Relaxed point defects in Na2PSe3 (P21/c)

Each is one defect in a periodic cell, named by the atoms that it adds and removes. Nearby atoms may have rearranged, and its site needn't be the most stable one. Unless it was free, the lattice is the bulk crystal's, which may come from another functional.

P in place of one Na atom (Na23P13Se36, charge -2), loosely relaxed in r2SCAN+rVV10:
72
Lattice="9.7173 0 -6.7111 0 -12.8404 0 -11.6669 0 -6.9636" pbc="T T T"
Na -2.151 -4.308 -13.485
Se -0.55 -10.92 -12.415
Se -3.909 -8.325 -12.127
Se -4.229 -0.014 -12.066
Se -1.161 -1.935 -11.96
Se -0.889 -6.427 -11.887
Se -4.498 -4.381 -11.594
P -2.566 -7.281 -10.764
Na -2.858 -10.705 -10.638
Na 0.913 -8.289 -10.52
Na 0.1 -4.392 -10.085
Na -3.487 -2.06 -10.043
P -3.745 -5.519 -9.879
Na 3.746 -2.098 -9.879
P 3.409 -5.488 -9.562
Se -1.849 -8.434 -9.047
Se -8.355 -9.153 -8.85
Se -5.4 -6.398 -8.749
Se -5.45 -11.011 -8.55
Se 5.226 -8.407 -8.636
Se -2.347 -4.468 -8.561
Se -2.316 -12.702 -8.501
Se 1.716 -10.862 -8.547
Se 1.625 -6.262 -8.518
Se 4.82 -12.706 -8.368
Se 4.716 -4.326 -8.205
Se -5.771 -2.166 -8.113
Se 1.304 -1.973 -8.132
Na -10.872 -8.457 -7.392
P -7.551 -10.541 -7.279
P -3.973 -12.055 -7.226
P 3.132 -11.894 -7.232
Na -4.3 -8.517 -7.065
Na 2.74 -8.473 -6.995
Na 6.419 -10.761 -6.932
Na -0.677 -10.689 -6.942
Na -1.266 -1.969 -6.787
Na -8.429 -1.882 -6.833
Na -4.712 -4.488 -6.571
Na 2.202 -4.281 -6.458
Na 5.732 -1.915 -6.548
P -5.075 -1.025 -6.37
P 1.966 -0.827 -6.383
P 9.087 -0.858 -6.288
Se -6.86 -9.045 -5.75
Se -3.248 -10.887 -5.537
Se 3.816 -10.801 -5.467
Se 0.248 -8.259 -5.264
Se 0.269 -0.005 -5.277
Se -6.719 -0.222 -5.223
Se -3.581 -2.054 -5.14
Se 3.389 -6.47 -5.019
Se 3.303 -1.888 -5.014
Se -3.68 -6.603 -4.932
Se -0.277 -4.265 -4.72
Se -7.007 -4.385 -4.643
Na 5.235 -8.275 -3.757
P 1.696 -7.323 -3.822
Na -5.631 -10.69 -3.717
P -5.39 -7.352 -3.691
Na 1.496 -10.658 -3.632
Na -2.001 -8.385 -3.457
Na 4.549 -4.562 -3.256
Na -2.712 -4.589 -3.171
Na 0.814 -2.058 -3.216
P 0.626 -5.486 -3.107
Se -0.907 -6.337 -1.763
Se 2.071 -4.398 -1.826
Se -0.807 -10.785 -1.682
Se 2.093 -0.053 -1.709
Se -1.431 -2.019 -1.253
P 0.58 -11.973 -0.46

P in place of one Na atom (Na23P13Se36, charge +1, atomic moments summing to 0.6 μB), loosely relaxed in r2SCAN+rVV10:
72
Lattice="9.7173 0 -6.7111 0 -12.8404 0 -11.6669 0 -6.9636" pbc="T T T"
Na -2.117 -4.306 -13.387
P -2.448 -0.877 -13.17
Se -0.721 -10.497 -12.618
Se -3.86 -8.348 -12.288
Se -4.152 -0.057 -12.069
Se -0.853 -6.528 -11.924
Se -1.072 -1.909 -11.813
Se -4.539 -4.432 -11.668
P -2.542 -7.293 -10.797
Na -2.949 -10.788 -10.541
Na -6.402 -8.57 -10.513
Na 0.701 -8.408 -10.282
Na 0.023 -4.426 -10.105
P -3.792 -5.562 -9.954
Na -3.541 -2.105 -10.033
Na 3.653 -2.069 -9.941
P 3.289 -5.495 -9.758
Se -1.957 -8.487 -9.071
Se 5.129 -8.426 -8.937
Se -5.439 -6.434 -8.808
Se -5.38 -10.92 -8.682
Se 1.628 -6.294 -8.572
Se -2.427 -4.514 -8.612
Se -2.304 -12.774 -8.498
Se -9.35 -12.742 -8.544
Se 1.71 -10.929 -8.507
Se 4.813 -12.731 -8.378
Se 4.712 -4.481 -8.437
Se -5.895 -2.02 -8.209
Se 1.322 -2.08 -8.049
P -3.978 -11.957 -7.35
P 3.133 -11.959 -7.201
Na -4.296 -8.506 -7.137
Na -7.718 -10.814 -7.048
Na 2.799 -8.495 -7.041
Na -0.673 -10.953 -6.921
Na 6.366 -10.876 -6.834
Na -4.835 -4.351 -6.71
Na -8.426 -2.007 -6.74
Na -1.289 -1.983 -6.745
Na 5.888 -1.945 -6.647
Na 2.395 -4.387 -6.476
P -5.138 -0.894 -6.485
P 2.031 -0.93 -6.335
Se -3.275 -10.81 -5.622
Se 3.814 -10.807 -5.46
Se -6.713 -8.319 -5.255
Se -6.785 -0.077 -5.291
Se -3.718 -1.955 -5.206
Se 0.343 -0.159 -5.161
Se 0.403 -8.329 -5.14
Se -3.654 -6.453 -5.113
Se 3.483 -1.942 -5.044
Se 3.536 -6.639 -4.842
Se -7.137 -4.343 -4.769
Se -0.018 -4.37 -4.59
P -5.312 -7.279 -3.934
P 1.771 -7.347 -3.765
Na -5.616 -10.74 -3.735
Na -2.053 -8.291 -3.662
Na 1.441 -10.762 -3.636
Na -2.642 -4.44 -3.315
Na 4.569 -4.455 -3.227
Na 1.159 -2.101 -3.11
P 0.722 -5.531 -2.901
Se 2.334 -8.471 -1.93
Se -1.06 -10.15 -1.655
Se -0.959 -6.362 -1.727
Se 2.177 -4.535 -1.615
Se -1.187 -1.98 -1.263
P 0.593 -11.995 -0.475
P 0.044 -8.633 -0.363

P in place of one Na atom (Na23P13Se36, charge -1, atomic moments summing to 0.6 μB), loosely relaxed in r2SCAN+rVV10:
72
Lattice="9.7173 0 -6.7111 0 -12.8404 0 -11.6669 0 -6.9636" pbc="T T T"
Na -2.159 -4.34 -13.487
P -2.535 -0.874 -13.242
Se -0.578 -10.921 -12.326
Se -3.968 -8.333 -12.106
Se -4.213 -0.057 -12.076
Se -0.936 -6.456 -11.873
Se -1.142 -1.969 -11.939
Se -4.509 -4.382 -11.588
P -2.618 -7.289 -10.746
Na -2.918 -10.712 -10.634
Na 0.742 -8.406 -10.505
Na 0.074 -4.403 -10.101
Na -3.485 -2.08 -10.037
P -3.778 -5.516 -9.863
Na 3.657 -2.095 -9.916
P 3.365 -5.522 -9.69
Se -1.906 -8.448 -9.025
Se 5.19 -8.43 -8.792
Se -8.371 -9.058 -8.736
Se -5.45 -6.357 -8.726
Se 1.635 -6.346 -8.623
Se -2.363 -4.475 -8.553
Se -2.395 -12.663 -8.46
Se -5.505 -10.925 -8.47
Se 1.711 -10.903 -8.531
Se 4.812 -12.764 -8.37
Se 4.666 -4.377 -8.336
Se -5.785 -2.095 -8.138
Se 1.258 -1.989 -8.12
P -11.033 -11.967 -7.37
Na -11.027 -8.462 -7.327
P 3.133 -11.936 -7.228
P -7.42 -10.272 -7.184
P -4.008 -12.015 -7.144
Na -4.227 -8.446 -7.082
Na 6.459 -10.848 -6.957
Na 2.749 -8.503 -7.027
Na -0.668 -10.748 -6.901
Na -8.45 -2.017 -6.841
Na -1.296 -1.933 -6.738
Na -4.721 -4.4 -6.614
Na 5.805 -1.95 -6.574
Na 2.196 -4.329 -6.531
P -5.134 -0.998 -6.358
P 1.979 -0.872 -6.373
Se -3.26 -10.848 -5.482
Se 3.862 -10.812 -5.498
Se -6.682 -8.882 -5.462
Se 0.269 -8.274 -5.31
Se -6.813 -0.194 -5.265
Se 0.314 -0.04 -5.224
Se 3.379 -6.475 -5.061
Se -3.639 -2.013 -5.119
Se 3.359 -1.951 -5.068
Se -3.579 -6.497 -4.986
Se -7.051 -4.415 -4.747
Se -0.211 -4.238 -4.717
P 1.701 -7.341 -3.852
P -5.27 -7.311 -3.832
Na -5.633 -10.814 -3.671
Na 5.195 -8.228 -3.748
Na 1.541 -10.669 -3.628
Na -1.965 -8.371 -3.52
Na 4.522 -4.541 -3.309
Na -2.657 -4.47 -3.187
Na 0.95 -2.055 -3.168
P 0.632 -5.509 -3.119
Se -0.943 -6.337 -1.81
Se 2.095 -4.483 -1.811
Se -0.748 -10.813 -1.679
Se 2.221 -12.83 -1.612
Se -1.354 -2.017 -1.273

P in place of one Se atom (Na24P13Se35, charge +1), relaxed in r2SCAN+rVV10:
72
Lattice="9.7173 0 -6.7111 0 -12.8404 0 -11.6669 0 -6.9636" pbc="T T T"
Na -2.248 -4.341 -13.424
P -2.49 -0.905 -13.236
Se -0.641 -10.823 -12.404
Se -4.152 -8.377 -11.955
Se -1.061 -6.558 -11.975
Se -1.039 -1.951 -11.968
Se -4.102 -0.084 -12.001
Se -4.556 -4.371 -11.525
P -2.678 -7.323 -10.722
Na 0.557 -8.509 -10.574
Na -2.955 -10.749 -10.483
Na -0.073 -4.413 -10.402
Na -6.504 -8.37 -10.316
Na -7.106 -4.487 -10.027
Na -3.367 -2.085 -9.997
Na 3.865 -2.085 -9.95
P 3.198 -5.549 -9.856
P -3.781 -5.524 -9.831
Se -1.908 -8.443 -9.001
Se 4.941 -8.538 -8.943
Se 1.431 -6.354 -8.818
P 1.648 -11.511 -8.554
Se -5.337 -10.945 -8.615
Se -5.414 -6.328 -8.612
Se -2.313 -4.501 -8.564
Se 1.381 -0.976 -8.56
Se -2.214 -12.72 -8.412
Se 4.493 -4.542 -8.41
Se 5.041 -12.766 -8.255
Se -5.736 -2.062 -8.191
P -3.928 -11.953 -7.283
P 3.315 -11.915 -7.222
Na -4.243 -8.528 -7.125
Na 2.737 -8.206 -7.055
Na -7.73 -10.926 -7.01
Na -0.622 -10.804 -6.84
Na -8.356 -2.018 -6.841
Na 6.593 -10.795 -6.747
Na -1.229 -1.914 -6.674
Na 2.071 -4.688 -6.573
Na -4.669 -4.341 -6.615
P -5.039 -0.935 -6.452
Na 5.914 -1.994 -6.431
P 2.124 -0.758 -6.332
Se 3.851 -10.486 -5.688
Se -3.244 -10.813 -5.543
Se -6.723 -8.367 -5.353
Se 3.243 -2.314 -5.363
Se -6.724 -0.172 -5.28
Se 0.399 -8.334 -5.105
Se -3.6 -1.965 -5.15
Se 0.446 -0.084 -5.13
Se -3.623 -6.541 -5.016
Se 3.505 -6.483 -4.899
Se -7.102 -4.311 -4.845
Se -0.179 -4.415 -4.651
P -5.368 -7.347 -3.977
P 1.81 -7.308 -3.776
Na -5.594 -10.872 -3.745
Na 1.582 -10.705 -3.611
Na -2.05 -8.434 -3.502
Na -2.735 -4.498 -3.183
Na 1.016 -2.13 -3.121
P 0.627 -5.538 -2.939
Se 2.533 -8.427 -2.044
Se -0.826 -10.971 -1.773
Se -1.024 -6.358 -1.761
Se 2.047 -4.479 -1.653
Se 2.285 -12.776 -1.602
Se -1.32 -2.031 -1.268
P 0.601 -11.975 -0.451
Na 0.152 -8.565 -0.263

P in place of one Se atom (Na24P13Se35, charge +3), loosely relaxed in r2SCAN+rVV10:
72
Lattice="9.7173 0 -6.7111 0 -12.8404 0 -11.6669 0 -6.9636" pbc="T T T"
Na -2.181 -4.165 -13.354
Se -3.679 -8.439 -12.321
Se -1.228 -1.744 -11.859
Se -0.859 -6.354 -11.848
Se -4.569 -4.522 -11.7
P -2.478 -7.267 -10.736
Na -2.941 -10.925 -10.529
Na 0.71 -8.546 -10.303
Na -3.672 -2.093 -10.08
P -3.825 -5.587 -9.956
Na 0.022 -4.281 -9.981
Na 3.545 -2.146 -9.96
P 3.214 -5.627 -9.762
Se -1.905 -8.54 -9.09
Se 5.156 -8.499 -8.893
Se -5.452 -6.588 -8.886
Se -5.337 -10.917 -8.674
Se 1.533 -6.418 -8.618
Se -2.508 -4.52 -8.604
Se 1.702 -11.002 -8.518
Se -9.474 -4.611 -8.467
Se -2.344 -0.032 -8.512
Se 4.563 -4.551 -8.433
Se 4.747 -0.055 -8.382
Se -5.988 -2.071 -8.177
Se 1.21 -2.131 -8.058
P -3.985 -12.022 -7.345
P 3.093 -12.071 -7.21
Na -7.689 -11.011 -7.166
Na -4.232 -8.581 -7.134
Na 2.779 -8.597 -7.058
P -11.098 -11.81 -7.006
Na -0.68 -11.075 -6.965
Na 6.262 -10.951 -6.99
Na -7.975 -6.575 -6.888
Na -4.795 -4.358 -6.695
Na -1.369 -2.01 -6.721
Na -8.534 -1.868 -6.721
Na 5.769 -2.025 -6.578
Na 2.209 -4.461 -6.493
P -5.185 -0.942 -6.473
P 1.939 -1.008 -6.327
P 9.003 -0.751 -6.247
Se -3.246 -10.899 -5.611
Se 3.805 -10.927 -5.476
Se -6.808 -0.1 -5.262
Se -6.648 -8.528 -5.218
Se -3.772 -1.993 -5.173
Se -3.649 -6.523 -5.067
Se 0.268 -0.227 -5.145
Se 7.282 -0.021 -5.111
Se 0.494 -8.461 -5.041
Se 3.569 -6.61 -4.95
Se 3.341 -2.078 -5.029
Se -7.169 -4.49 -4.835
Se -0.139 -4.584 -4.301
P -5.293 -7.37 -3.898
P 1.949 -7.467 -3.785
Na -5.554 -10.881 -3.69
Na 1.508 -10.896 -3.651
Na 5.178 -8.701 -3.666
Na -2.076 -8.553 -3.744
Na 4.562 -4.45 -3.265
Na -2.841 -4.34 -3.301
Na 1.054 -2.094 -3.039
P 0.851 -5.756 -2.796
Se 2.639 -8.593 -2.02
Se -0.836 -6.79 -1.604
Se 2.047 -12.643 -1.452
Se -0.811 -10.403 -1.367
Se -1.33 -1.93 -1.281
P 0.018 -8.513 -0.238

P in place of one Se atom (Na24P13Se35, charge -3), relaxed in r2SCAN+rVV10:
72
Lattice="9.7173 0 -6.7111 0 -12.8404 0 -11.6669 0 -6.9636" pbc="T T T"
Se -0.671 -10.81 -12.377
Se -4.121 -8.325 -12.052
Se -1.136 -2.026 -12.058
Se -1.073 -6.449 -11.819
Se -4.589 -4.385 -11.533
P -2.737 -7.314 -10.686
Na -3.056 -10.818 -10.526
Na -6.451 -8.589 -10.389
Na 0.647 -8.229 -10.262
Na -7.12 -4.341 -10.075
P 3.222 -5.37 -10.045
Na -3.487 -2.038 -10.025
Na 3.603 -1.946 -9.984
P -3.916 -5.557 -9.793
Na -0.192 -4.471 -9.849
Se -2.03 -8.475 -8.983
Se 5.783 -8.958 -8.944
Se -5.39 -10.913 -8.652
Se -5.597 -6.409 -8.681
P -2.249 -12.77 -8.632
Se 1.696 -6.201 -8.581
Se 4.711 -4.291 -8.645
Se -9.381 -12.736 -8.528
Se 1.887 -10.802 -8.422
Se -2.619 -4.495 -8.409
Se 4.837 -12.814 -8.272
Se -5.879 -2.039 -8.258
Se 1.344 -1.986 -7.99
P -3.77 -12.023 -7.516
Na 3.294 -8.345 -7.261
P 3.214 -11.93 -7.11
Na -0.675 -11.029 -7.109
Na -7.713 -10.728 -6.969
Na -4.443 -8.603 -7.014
Na 6.467 -10.83 -6.89
Na 5.788 -2.173 -6.696
Na -8.353 -1.945 -6.733
Na -1.342 -1.771 -6.74
Na 2.533 -4.316 -6.607
P -5.074 -0.856 -6.571
Na 9.389 -4.383 -6.533
Na -5.233 -4.437 -6.396
P 2.035 -0.86 -6.262
P 9.117 -0.922 -6.342
Se -3.189 -10.882 -5.674
Se 3.957 -10.823 -5.373
Se -6.711 -0.012 -5.366
Se 0.716 -8.363 -5.269
Se -3.774 -2.046 -5.239
Se 7.43 -0.135 -5.197
Se -3.681 -6.612 -5.078
Se 0.354 -0.046 -5.111
Se -6.642 -8.565 -4.967
Se 3.467 -1.899 -4.955
Se 3.709 -6.459 -4.923
Se 0.111 -4.362 -4.737
Se -7.711 -3.827 -4.669
Na -1.812 -8.442 -3.96
P 1.985 -7.291 -3.863
Na -5.404 -10.891 -3.73
Na 1.555 -10.733 -3.603
P -5.173 -7.449 -3.586
Na -2.613 -4.547 -3.467
Na 1.078 -2.082 -3.097
P 0.775 -5.537 -3.019
Se 2.609 -8.435 -2.089
Se -0.923 -6.42 -1.962
Se -0.837 -10.883 -1.723
Se 2.107 -4.509 -1.613
Se -1.337 -2.039 -1.382
P 0.578 -11.955 -0.438
Na 0.202 -8.498 -0.244

P in place of one Se atom (Na24P13Se35, charge +2, atomic moments summing to 0.6 μB), loosely relaxed in r2SCAN+rVV10:
72
Lattice="9.7173 0 -6.7111 0 -12.8404 0 -11.6669 0 -6.9636" pbc="T T T"
Na -2.108 -4.34 -13.436
Se -3.787 -8.559 -12.054
Se -4.33 -0.184 -12.009
Se -1.154 -1.897 -11.913
Se -0.88 -6.465 -11.744
Se -4.451 -4.555 -11.626
P -2.493 -7.354 -10.606
Na -2.907 -10.992 -10.474
Na 0.724 -8.517 -10.247
Na -0.014 -4.296 -9.99
Na -3.531 -2.186 -10.016
Na 3.537 -2.111 -9.985
P -3.794 -5.629 -9.855
P 3.24 -5.587 -9.819
Se -1.864 -8.574 -8.934
Se 5.073 -8.532 -8.946
Se -5.477 -6.555 -8.806
Se -5.315 -10.963 -8.687
Se 1.587 -6.346 -8.618
Se 4.652 -4.503 -8.558
Se 1.661 -10.972 -8.546
Se -2.463 -4.591 -8.486
Se 4.737 -12.824 -8.409
Se -2.296 -0.067 -8.436
Se -5.917 -2.09 -8.207
Se 1.214 -2.084 -8.067
P -3.975 -12.046 -7.326
P 3.075 -12.011 -7.238
Na -7.725 -10.969 -7.208
Na -4.273 -8.617 -7.129
Na 2.737 -8.554 -7.056
P -11.132 -11.908 -6.987
Na -0.706 -10.975 -6.951
Na -8.138 -6.487 -6.96
Na -8.518 -1.927 -6.874
Na 6.261 -11.046 -6.82
Na -4.818 -4.377 -6.666
Na 5.759 -2.028 -6.655
Na 2.342 -4.384 -6.557
Na -1.331 -2.053 -6.596
P -5.18 -0.96 -6.481
P 1.946 -0.947 -6.347
P 9.034 -0.89 -6.241
Se -3.286 -10.906 -5.586
Se 3.752 -10.857 -5.499
Se -6.713 -8.457 -5.287
Se -6.85 -0.123 -5.327
Se 0.289 -0.133 -5.168
Se 0.454 -8.362 -5.069
Se -3.648 -6.565 -5.098
Se -3.809 -2.014 -5.144
Se 3.371 -1.979 -5.05
Se 3.575 -6.576 -5.012
Se -7.218 -4.464 -4.868
Se -0.02 -4.42 -4.63
P -5.32 -7.371 -3.942
Na -5.638 -10.862 -3.752
P 1.905 -7.322 -3.813
Na 1.458 -10.77 -3.622
Na 5.128 -8.604 -3.63
Na -2.04 -8.482 -3.613
Na -2.609 -4.535 -3.293
Na 4.618 -4.457 -3.336
Na 1.037 -2.051 -3.108
P 0.787 -5.543 -2.931
Se 2.613 -8.489 -2.068
Se 2.251 -4.44 -1.667
Se 2.019 -12.636 -1.49
Se -0.822 -6.873 -1.473
Se -0.897 -10.521 -1.273
Se -1.338 -2.033 -1.288
P -0.179 -8.608 -0.131

Se in place of one Na atom (Na23P12Se37, charge +1), loosely relaxed in r2SCAN+rVV10:
72
Lattice="9.7173 0 -6.7111 0 -12.8404 0 -11.6669 0 -6.9636" pbc="T T T"
Na -2.115 -4.443 -13.446
Se -0.416 -11.035 -12.518
Se -4.103 -0.037 -12.137
Se -3.945 -8.407 -12.026
Se -1.084 -1.989 -12.003
Se -0.906 -6.53 -11.814
Se -4.475 -4.401 -11.604
P -2.605 -7.309 -10.678
Na -6.412 -8.378 -10.518
Na -3.119 -10.696 -10.427
Na 0.72 -8.382 -10.278
Na -3.44 -2.081 -10.077
Na 0.004 -4.462 -10.024
P -3.795 -5.517 -9.847
Na 3.445 -2.14 -9.825
P 3.32 -5.464 -9.715
Se -1.932 -8.446 -8.931
Se 5.315 -8.286 -8.801
Se -5.483 -6.32 -8.712
Se 1.745 -10.912 -8.602
Se -2.315 -12.691 -8.497
Se -5.452 -10.765 -8.476
Se 1.671 -6.297 -8.544
Se -2.424 -4.436 -8.519
Se 4.753 -12.824 -8.45
Se 4.708 -4.354 -8.429
Se -5.88 -1.886 -8.274
Se 1.141 -2.046 -8.045
P 3.115 -11.975 -7.262
P -3.935 -11.818 -7.318
Na -11.242 -8.515 -7.218
Na 2.874 -8.52 -7.089
Na 6.444 -10.917 -7.011
Na -0.625 -10.78 -7.007
Na -4.293 -8.393 -7.04
Na -8.429 -2.072 -6.873
Na -4.875 -4.294 -6.65
Se -7.941 -10.982 -6.626
Na -1.438 -1.921 -6.62
P -5.127 -0.758 -6.594
Na 2.327 -4.33 -6.506
Na 5.75 -1.924 -6.539
P 1.92 -0.878 -6.363
P 9.139 -0.998 -6.345
Se -3.177 -10.796 -5.555
Se 3.897 -10.848 -5.563
Se -6.784 -12.656 -5.316
Se 0.516 -8.425 -5.164
Se 0.263 -0.023 -5.22
Se -6.56 -8.357 -5.081
Se 3.578 -6.549 -5.055
Se -3.577 -6.358 -5.058
Se -3.992 -1.807 -5.085
Se 3.314 -1.921 -5.034
Se -7.184 -4.376 -4.755
Se -0.06 -4.539 -4.747
P 1.934 -7.373 -3.866
P -5.194 -7.203 -3.838
Na 1.599 -10.77 -3.678
Na -1.93 -8.302 -3.695
Na -5.459 -10.595 -3.602
Na 4.56 -4.505 -3.328
Na 0.84 -2.22 -3.267
Na -2.53 -4.555 -3.126
P 0.757 -5.606 -3.011
Se 2.704 -8.51 -2.155
Se -0.781 -10.906 -1.761
Se -0.852 -6.45 -1.787
Se 2.151 -4.484 -1.753
Se 2.171 -0.178 -1.829
Se -1.43 -2.176 -1.262
P 0.576 -12.192 -0.678

Se in place of one Na atom (Na23P12Se37, charge +3), loosely relaxed in r2SCAN+rVV10:
72
Lattice="9.7173 0 -6.7111 0 -12.8404 0 -11.6669 0 -6.9636" pbc="T T T"
Na -2.115 -4.163 -13.377
P -2.541 -0.752 -13.232
Se -0.655 -10.472 -12.469
Se -3.899 -8.341 -12.276
Se -0.854 -6.661 -12.044
Se -1.089 -1.668 -11.891
Se -4.526 -4.446 -11.739
P -2.576 -7.321 -10.779
Na -2.991 -10.811 -10.496
Na -6.327 -8.674 -10.48
Na 0.776 -8.503 -10.175
Na 0.128 -4.282 -10.092
Na -3.583 -2.048 -10.096
P -3.768 -5.526 -10.007
Na 3.636 -2.104 -9.927
P 3.291 -5.525 -9.738
Se -1.942 -8.475 -9.075
Se 5.128 -8.472 -8.91
Se -5.386 -6.43 -8.856
Se -5.408 -10.939 -8.689
Se -2.368 -4.476 -8.725
Se 1.592 -6.293 -8.578
Se -2.326 -12.781 -8.518
Se -9.387 -12.607 -8.523
Se 1.681 -10.949 -8.46
Se 4.779 -12.77 -8.403
Se 4.708 -4.543 -8.385
Se -5.899 -2.045 -8.224
Se 1.329 -2.116 -7.997
P -3.996 -11.976 -7.355
P -11.05 -11.85 -7.387
P 3.133 -11.986 -7.192
Na -4.304 -8.511 -7.123
Na 6.333 -10.852 -7.013
Na 2.793 -8.505 -7.016
Na -0.703 -11.037 -6.898
Na -7.63 -10.793 -6.935
Na -8.42 -1.96 -6.79
Na -1.294 -1.954 -6.763
Na -4.798 -4.371 -6.728
Na 5.842 -1.962 -6.674
P -5.15 -0.92 -6.492
Na 2.39 -4.41 -6.442
P 2.029 -0.946 -6.292
Se -3.304 -10.824 -5.628
Se 3.882 -10.814 -5.484
Se -6.795 -0.13 -5.282
Se 7.429 -12.795 -5.18
Se -6.72 -8.33 -5.237
Se -3.705 -1.959 -5.223
Se -3.637 -6.482 -5.084
Se 0.339 -0.188 -5.115
Se 0.408 -8.387 -5.013
Se 3.488 -1.954 -4.998
Se -7.098 -4.381 -4.773
Se 3.553 -6.696 -4.74
Se -0.077 -4.406 -4.457
P -5.303 -7.307 -3.917
Na -5.643 -10.775 -3.731
Na 1.569 -10.799 -3.728
Na -2.117 -8.401 -3.695
P 1.768 -7.35 -3.704
Na -2.806 -4.284 -3.428
Na 4.591 -4.419 -3.199
Na 1.196 -2.091 -3.08
P 0.745 -5.545 -2.824
Se 2.407 -8.384 -1.794
Se -0.954 -6.482 -1.669
Se -0.786 -10.541 -1.63
Se 2.17 -4.569 -1.514
Se -1.199 -1.845 -1.338
Se 0.22 -8.448 -0.269

Se in place of one Na atom (Na23P12Se37, charge -1), loosely relaxed in r2SCAN+rVV10:
72
Lattice="9.7173 0 -6.7111 0 -12.8404 0 -11.6669 0 -6.9636" pbc="T T T"
Se -1.066 -11.171 -12.203
Se -1.162 -2.139 -12.132
Se -4.123 -8.301 -12.041
Se -1.015 -6.48 -11.88
Se -4.586 -4.379 -11.541
P -2.677 -7.299 -10.727
Na -3.399 -10.706 -10.414
Na -6.447 -8.42 -10.312
Na 0.681 -8.299 -10.338
Na -7.111 -4.486 -10.077
Na 0.088 -4.458 -10.143
Na -3.431 -2.081 -10.073
Na 3.776 -1.996 -9.984
P -3.797 -5.514 -9.843
P 3.431 -5.443 -9.756
Se -1.981 -8.49 -9.031
Se 5.159 -8.519 -9.046
Se -2.335 -12.662 -8.556
Se -5.414 -6.321 -8.61
Se 1.76 -6.266 -8.594
Se -2.326 -4.472 -8.592
Se -9.388 -12.725 -8.516
Se 4.84 -12.622 -8.484
Se 1.717 -10.886 -8.522
Se -5.556 -10.903 -8.441
Se 4.849 -4.433 -8.426
Se -5.726 -2.116 -8.212
Se 1.409 -2.059 -8.096
P -4.018 -11.946 -7.32
P 3.179 -11.904 -7.255
Na -11.209 -8.627 -7.123
Na -4.261 -8.517 -7.087
Na 2.904 -8.481 -7.073
Na -0.689 -10.864 -6.963
Na 6.501 -10.826 -6.919
Na -8.356 -1.985 -6.869
Na -1.249 -1.912 -6.868
Na 5.731 -1.935 -6.774
Na -4.657 -4.33 -6.607
Na 9.34 -4.482 -6.537
Na 2.454 -4.336 -6.494
P -5.063 -0.955 -6.46
P 9.076 -1.06 -6.42
P 2.063 -0.873 -6.375
Se -8.736 -10.122 -5.707
Se -3.269 -10.845 -5.561
Se 3.928 -10.787 -5.523
Se -6.625 -7.992 -5.383
Se -6.758 -0.177 -5.378
Se 0.538 -8.382 -5.19
Se -3.562 -1.948 -5.187
Se 7.452 -0.188 -5.226
Se 0.36 -0.103 -5.231
Se -3.423 -6.441 -5.067
Se 3.637 -6.533 -4.957
Se 3.474 -1.886 -5.038
Se 0.068 -4.435 -4.695
Se -7.023 -4.253 -4.732
Na -5.899 -10.649 -4.002
P -5.166 -7.205 -3.98
P 1.944 -7.369 -3.839
Na 1.589 -10.796 -3.661
Na -1.92 -8.492 -3.661
Na -2.463 -4.457 -3.258
Na 1.067 -2.094 -3.144
P 0.767 -5.612 -2.984
Se 2.623 -8.531 -2.122
Se -0.861 -10.99 -1.836
Se -0.884 -6.499 -1.844
Se 2.104 -4.525 -1.631
Se -1.426 -2.17 -1.421
P 0.48 -12.132 -0.553

Se in place of one Na atom (Na23P12Se37, charge -3), relaxed in r2SCAN+rVV10:
72
Lattice="9.7173 0 -6.7111 0 -12.8404 0 -11.6669 0 -6.9636" pbc="T T T"
Na -2.249 -4.459 -13.458
Se -1.184 -2.13 -12.103
Se -4.168 -0.156 -12.087
Se -4.075 -8.44 -11.884
Se -1.081 -6.434 -11.791
Se -4.578 -4.427 -11.524
Se 0.229 -11.019 -11.366
Na -2.609 -10.856 -10.744
P -2.685 -7.312 -10.639
Na -6.547 -8.271 -10.48
Na 0.598 -8.346 -10.418
Na -0.068 -4.305 -10.204
Na -3.404 -2.092 -10.121
Na 3.665 -1.987 -9.973
P -3.854 -5.538 -9.786
P 3.307 -5.471 -9.783
Se -1.948 -8.369 -8.866
Se 5.129 -8.436 -8.924
Se -5.231 -10.919 -8.731
Se 1.6 -6.259 -8.656
Se -5.529 -6.321 -8.59
Se -2.212 -12.805 -8.484
Se 1.742 -10.875 -8.54
Se -2.426 -4.47 -8.5
Se 4.712 -4.393 -8.499
Se 4.812 -12.701 -8.335
Se -5.777 -2.08 -8.197
Se 1.289 -1.959 -8.124
P -3.908 -11.99 -7.37
Na -7.705 -10.985 -7.284
P 3.136 -11.89 -7.187
Na -0.701 -10.746 -7.082
Na -4.299 -8.51 -7.098
Na 2.789 -8.458 -7.106
Na -8.511 -1.769 -6.899
Na 6.56 -10.877 -6.806
Na -1.271 -2.024 -6.696
Na -4.733 -4.34 -6.571
Na 2.289 -4.266 -6.603
Se -10.049 -9.649 -6.519
P 9.045 -1.023 -6.53
P -5.058 -0.919 -6.485
Na 5.654 -1.863 -6.421
P 1.949 -0.823 -6.353
Se -3.254 -10.837 -5.617
Se 3.842 -10.743 -5.464
Se -6.756 -0.047 -5.392
Se 0.246 -12.824 -5.272
Se -6.675 -8.249 -5.256
Se 0.399 -8.232 -5.3
Se 3.543 -6.401 -5.137
Se -3.66 -1.941 -5.136
Se -3.503 -6.508 -5.022
Se 3.225 -1.926 -4.973
Se -7.121 -4.308 -4.792
Se -0.11 -4.349 -4.802
P 1.854 -7.227 -3.99
P -5.252 -7.258 -3.94
Na -5.733 -10.708 -3.786
Na 1.394 -10.675 -3.644
Na -1.833 -8.571 -3.371
Na -2.524 -4.509 -3.186
Na 4.526 -4.488 -3.198
P 0.688 -5.48 -3.083
Na 0.573 -1.899 -3.004
Se 2.521 -8.363 -2.263
Se -1.066 -11.09 -2.017
Se -0.824 -6.415 -1.842
Se 2.047 -4.315 -1.821
Se 2.103 -12.661 -1.682
Se -1.795 -2.486 -1.209
P 0.444 -11.709 -0.442
